Relaxed surfaces of PtInSn (F-43m)

Miller indices refer to the conventional cell with roughly a = 6.4 Å. A slab's termination, or an adsorbate's site, needn't be the most stable one. Unless it was free, the lattice is the bulk crystal's, which may come from another functional.

A (111) slab (4 In, 4 Pt and 4 Sn atoms), relaxed in r2SCAN with the first 6 atoms held:
12
Lattice="4.5458 0 0 -2.2729 3.9368 0 0 0 27.3307" pbc="T T F"
In 0 0 10.882
Pt 0 2.625 11.81
Sn 2.273 1.312 12.737
In 0 2.625 14.593
Pt 2.273 1.312 15.521
Sn 0 0 16.449
In 2.273 1.312 7.209
Pt 0 0 8.152
Sn 0 2.625 8.982
In 2.273 1.312 18.333
Pt 0 0 19.187
Sn 0 2.625 20.105

A (110) slab (7 In, 7 Pt and 7 Sn atoms), relaxed in r2SCAN:
21
Lattice="4.5458 0 0 0 6.4288 0 0 0 27.9774" pbc="T T F"
In 2.273 1.604 7.107
Sn 2.273 4.808 7.093
Pt 0 6.402 7.296
Sn 0 1.623 9.427
In 0 4.791 9.449
Pt 2.273 3.221 9.463
Pt 0 0.008 11.702
In 2.273 1.607 11.718
Sn 2.273 4.841 11.713
Sn 0 1.616 13.989
Pt 2.273 3.236 13.989
In 0 4.837 13.989
Pt 0 0.008 16.275
In 2.273 1.607 16.259
Sn 2.273 4.841 16.265
Pt 2.273 3.221 18.514
In 0 4.791 18.529
Sn 0 1.623 18.55
Pt 0 6.402 20.681
In 2.273 1.604 20.871
Sn 2.273 4.808 20.884

A (331) slab (10 In, 10 Pt and 10 Sn atoms), relaxed in r2SCAN with the first 12 atoms held:
30
Lattice="4.5458 0 0 2.2729 9.9074 0 0 0 28.3511" pbc="T T F"
In 2.273 2.607 11.595
Pt 4.546 1.043 11.963
Sn 4.546 9.386 12.332
In 4.546 6.257 13.069
Pt 2.273 4.693 13.438
Sn 4.546 3.129 13.807
In 0 0 14.544
Pt 4.546 8.343 14.913
Sn 2.273 6.779 15.282
In 2.273 3.65 16.019
Pt 4.546 2.086 16.388
Sn 2.273 0.521 16.757
In 2.273 1.503 7.279
Pt 2.273 9.853 7.733
Sn 4.546 8.278 7.869
In 4.546 5.209 8.477
Pt 2.273 3.667 9.031
Sn 4.546 2.121 9.375
In 2.273 8.806 10.177
Pt 4.546 7.279 10.519
Sn 2.273 5.722 10.816
In 4.546 7.316 17.542
Pt 2.273 5.759 17.82
Sn 4.546 4.213 18.201
In 4.546 0.973 18.946
Pt 4.546 9.37 19.353
Sn 2.273 7.809 19.817
In 2.273 4.74 20.488
Pt 4.546 3.103 20.621
Sn 2.273 1.613 21.099

A (211) slab (10 In, 10 Pt and 10 Sn atoms), relaxed in r2SCAN with the first 12 atoms held:
30
Lattice="4.5458 0 0 0 11.1349 0 0 0 26.1504" pbc="T T F"
Pt 0 0 11.107
Sn 0 2.784 11.107
In 0 8.351 11.107
In 2.273 4.64 12.419
Pt 2.273 7.423 12.419
Sn 2.273 10.207 12.419
In 0 0.928 13.731
Pt 0 3.712 13.731
Sn 0 6.495 13.731
Pt 2.273 0 15.044
Sn 2.273 2.784 15.044
In 2.273 8.351 15.044
Sn 2.273 2.609 7.164
In 2.273 8.272 7.286
Pt 2.273 11.057 7.444
In 0 4.544 8.222
Sn 0 10.194 8.459
Pt 0 7.321 8.556
Pt 2.273 3.698 9.778
Sn 2.273 6.406 9.795
In 2.273 0.968 9.883
Sn 0 10.195 16.3
In 0 4.705 16.371
Pt 0 7.448 16.369
In 2.273 1.012 17.647
Pt 2.273 3.787 17.623
Sn 2.273 6.563 17.813
Pt 0 0.158 18.704
Sn 0 2.888 18.945
In 0 8.591 19.103
